Relaxed crystal structures

NaMgP (Pnma), relaxed in r2SCAN:
{"group": "Pnma", "cell": {"a": 7.316, "b": 4.269, "c": 7.661}, "sites": [["Na", "4c", 0.0186, 0.25, 0.168], ["Mg", "4c", 0.1453, 0.25, 0.5739], ["P", "4c", 0.2871, 0.25, 0.8898]]}
